Relaxed structures: Pm-3m SmRh(100) on Fm-3m TaN(100)

4 cells of SmRh(100) on 5 of TaN(100), with [001] along [01-3]; the film is strained by +0.0% and +0.0% in the plane and +0.0% along its normal. The learned potential PET-MAD placed the film on the substrate, for up to three pairs of terminations. DFT then relaxed up to 6 Å on each side of the interface, with the rest of the substrate held and the rest of the film rigid, and the same atoms of each slab alone.

The interface (30 N, 16 Rh, 16 Sm and 30 Ta atoms), relaxed in r2SCAN+rVV10:
92
Lattice="3.1032 6.2063 0 -6.2063 3.1032 0 0 0 38.4" pbc="T T F"
N -3.381 3.003 6.858
N -0.277 3.003 6.858
N -3.381 6.106 6.858
N -0.277 6.106 6.858
N 2.826 6.106 6.858
Ta -1.831 1.448 7.22
Ta -4.934 4.551 7.22
Ta -1.831 4.551 7.22
Ta 1.272 4.551 7.22
Ta -1.831 7.654 7.22
Ta -3.341 3.025 9.145
Ta -0.238 3.025 9.145
Ta -3.341 6.128 9.145
Ta -0.238 6.128 9.145
Ta 2.865 6.128 9.145
N -1.789 1.476 9.396
N -4.892 4.58 9.396
N -1.789 4.58 9.396
N 1.314 4.58 9.396
N -1.789 7.683 9.396
N -3.404 3.011 11.4
N -0.301 3.011 11.4
N -3.404 6.114 11.4
N -0.301 6.114 11.4
N 2.802 6.114 11.4
Ta -1.844 1.462 11.611
Ta -4.947 4.565 11.611
Ta -1.844 4.565 11.611
Ta 1.259 4.565 11.611
Ta -1.844 7.668 11.611
Ta -0.336 3.033 13.611
Ta -3.191 3.055 13.621
Ta 2.909 6.02 13.616
Ta -0.185 6.168 13.583
Ta -3.326 6.266 13.619
N -4.868 4.591 13.798
N -1.78 4.732 13.843
N -1.712 1.374 13.865
N 1.213 4.559 13.855
N -1.633 7.727 13.853
N -3.486 2.991 15.84
N -0.08 3.09 15.842
N -3.287 5.983 15.839
N 2.82 6.286 15.844
Ta -1.809 1.653 15.979
Ta -1.761 4.418 15.953
Ta -4.898 4.582 16.013
Ta 1.496 4.606 15.97
N -0.225 6.14 15.972
Ta -1.947 7.663 15.962
Ta -0.312 2.936 18.041
Ta -3.24 3.133 18.042
Ta 2.979 6.054 18.043
Ta -3.425 6.227 18.038
Ta -0.216 6.144 18.149
N -1.767 1.443 18.206
N -1.777 4.632 18.175
N 1.284 4.583 18.192
N -1.734 7.695 18.187
N -4.875 4.587 18.262
Rh -1.415 0.758 20.179
Rh 0.61 4.229 20.17
Rh -2.124 5.302 20.161
Rh -1.051 8.041 20.168
Sm -4.875 4.585 20.936
Sm -1.773 3.033 21.651
Sm -3.323 7.685 21.651
Sm -0.223 6.134 22.015
Rh -0.89 0.743 23.349
Rh 0.595 3.701 23.35
Rh -2.655 5.32 23.35
Rh -4.139 2.363 23.35
Sm -1.772 3.032 25.049
Sm -4.876 4.583 25.049
Sm -0.221 6.135 25.049
Sm -3.324 7.687 25.049
Rh -0.997 0.704 26.783
Rh -4.1 2.256 26.783
Rh 0.555 3.808 26.783
Rh -2.548 5.359 26.783
Sm -1.77 3.032 28.41
Sm -4.873 4.584 28.41
Sm -0.218 6.135 28.41
Sm -3.321 7.687 28.41
Rh -0.998 0.7 30.185
Rh -4.101 2.251 30.185
Rh 0.553 3.803 30.185
Rh -2.55 5.354 30.185
Sm -1.77 3.026 31.7
Sm -4.873 4.578 31.7
Sm -0.218 6.129 31.7
Sm -3.321 7.681 31.7

The strained slab of Pm-3m SmRh(100) alone (16 Rh and 16 Sm atoms), relaxed in r2SCAN+rVV10:
32
Lattice="3.1032 6.2063 0 -6.2063 3.1032 0 0 0 25.6" pbc="T T F"
Rh -0.99 0.712 7.222
Rh -4.093 2.263 7.222
Rh 0.562 3.815 7.222
Rh -2.541 5.367 7.222
Sm -1.765 3.039 8.353
Sm -4.868 4.591 8.353
Sm -0.214 6.143 8.353
Sm -3.317 7.694 8.353
Rh -0.989 0.713 10.171
Rh -4.093 2.264 10.171
Rh 0.562 3.816 10.171
Rh -2.541 5.367 10.171
Sm -1.765 3.04 11.755
Sm -4.868 4.592 11.755
Sm -0.213 6.144 11.755
Sm -3.316 7.695 11.755
Rh -0.989 0.713 13.49
Rh -4.092 2.265 13.49
Rh 0.563 3.816 13.49
Rh -2.541 5.368 13.49
Sm -1.762 3.041 15.117
Sm -4.865 4.592 15.117
Sm -0.21 6.144 15.117
Sm -3.313 7.695 15.117
Rh -0.99 0.708 16.891
Rh -4.094 2.26 16.891
Rh 0.561 3.812 16.891
Rh -2.542 5.363 16.891
Sm -1.762 3.035 18.407
Sm -4.865 4.586 18.407
Sm -0.21 6.138 18.407
Sm -3.314 7.689 18.407

The interface (30 N, 16 Rh, 16 Sm and 30 Ta atoms), relaxed in r2SCAN+rVV10:
92
Lattice="3.1032 6.2063 0 -6.2063 3.1032 0 0 0 38.4" pbc="T T F"
N -3.381 3.003 6.563
N -0.277 3.003 6.563
N -3.381 6.106 6.563
N -0.277 6.106 6.563
N 2.826 6.106 6.563
Ta -1.831 1.448 6.924
Ta -4.934 4.551 6.924
Ta -1.831 4.551 6.924
Ta 1.272 4.551 6.924
Ta -1.831 7.654 6.924
Ta -3.341 3.025 8.85
Ta -0.238 3.025 8.85
Ta -3.341 6.128 8.85
Ta -0.238 6.128 8.85
Ta 2.865 6.128 8.85
N -1.789 1.476 9.101
N -4.892 4.58 9.101
N -1.789 4.58 9.101
N 1.314 4.58 9.101
N -1.789 7.683 9.101
N -3.404 3.011 11.104
N -0.301 3.011 11.104
N -3.404 6.114 11.104
N -0.301 6.114 11.104
N 2.802 6.114 11.104
Ta -1.844 1.462 11.316
Ta -4.947 4.565 11.316
Ta -1.844 4.565 11.316
Ta 1.259 4.565 11.316
Ta -1.844 7.668 11.316
Ta 0.023 0.106 13.299
Ta -3.075 3.198 13.297
Ta 0.029 3.205 13.293
Ta -3.081 6.311 13.293
Ta 0.023 6.308 13.301
N -4.646 4.748 13.602
N -1.552 4.745 13.64
N -1.55 1.643 13.653
N 1.553 4.746 13.653
N -1.554 7.847 13.652
N -0.071 0.069 15.557
N -0.045 3.147 15.558
N -3.204 3.156 15.567
N -3.169 6.215 15.575
N -0.071 6.248 15.601
Ta -4.749 4.683 15.802
Ta -1.626 4.67 15.846
Ta -1.633 1.606 15.854
Ta 1.492 4.683 15.854
Ta -1.644 7.798 15.856
Ta -3.074 3.092 17.833
Ta -0.137 3.163 17.833
Ta -0.046 6.234 17.838
Ta 3.005 6.161 17.837
Ta -3.134 6.343 17.825
N -4.7 4.692 17.978
N -1.564 1.544 18.187
N -1.658 4.74 18.157
N 1.454 4.655 18.203
N -1.565 7.834 18.181
Sm -1.016 1.328 20.619
Sm 1.233 4.079 20.621
Sm -2.206 4.93 20.592
Sm -1.358 8.388 20.609
Rh -0.07 6.233 22.339
Rh -4.717 4.679 22.371
Rh -1.627 3.132 22.57
Rh -3.168 7.792 22.57
Sm -0.85 0.812 24.106
Sm -3.959 2.351 24.108
Sm 0.712 3.91 24.104
Sm -2.396 5.45 24.099
Rh -1.623 3.13 25.813
Rh -4.727 4.681 25.813
Rh -0.072 6.233 25.813
Rh -3.175 7.785 25.813
Sm -0.848 0.803 27.547
Sm -3.951 2.354 27.547
Sm 0.704 3.906 27.547
Sm -2.399 5.457 27.547
Rh -1.625 3.128 29.141
Rh -4.729 4.679 29.141
Rh -0.074 6.231 29.141
Rh -3.177 7.782 29.141
Sm -0.851 0.795 30.905
Sm -3.954 2.346 30.905
Sm 0.701 3.898 30.905
Sm -2.402 5.45 30.905
Rh -1.628 3.121 32.115
Rh -4.731 4.672 32.115
Rh -0.077 6.224 32.115
Rh -3.18 7.775 32.115

The strained slab of Pm-3m SmRh(100) alone (16 Rh and 16 Sm atoms), relaxed in r2SCAN+rVV10:
32
Lattice="3.1032 6.2063 0 -6.2063 3.1032 0 0 0 25.6" pbc="T T F"
Sm -0.948 0.743 6.979
Sm -4.051 2.295 6.979
Sm 0.604 3.846 6.979
Sm -2.499 5.398 6.979
Rh -1.724 3.071 8.535
Rh -4.828 4.622 8.535
Rh -0.173 6.174 8.535
Rh -3.276 7.725 8.535
Sm -0.949 0.744 10.407
Sm -4.053 2.295 10.407
Sm 0.602 3.847 10.407
Sm -2.501 5.398 10.407
Rh -1.725 3.071 12.099
Rh -4.829 4.623 12.099
Rh -0.174 6.174 12.099
Rh -3.277 7.726 12.099
Sm -0.95 0.744 13.834
Sm -4.053 2.295 13.834
Sm 0.602 3.847 13.834
Sm -2.501 5.398 13.834
Rh -1.727 3.069 15.428
Rh -4.83 4.62 15.428
Rh -0.176 6.172 15.428
Rh -3.279 7.724 15.428
Sm -0.953 0.736 17.191
Sm -4.056 2.288 17.191
Sm 0.599 3.839 17.191
Sm -2.504 5.391 17.191
Rh -1.73 3.062 18.402
Rh -4.833 4.614 18.402
Rh -0.179 6.165 18.402
Rh -3.282 7.717 18.402
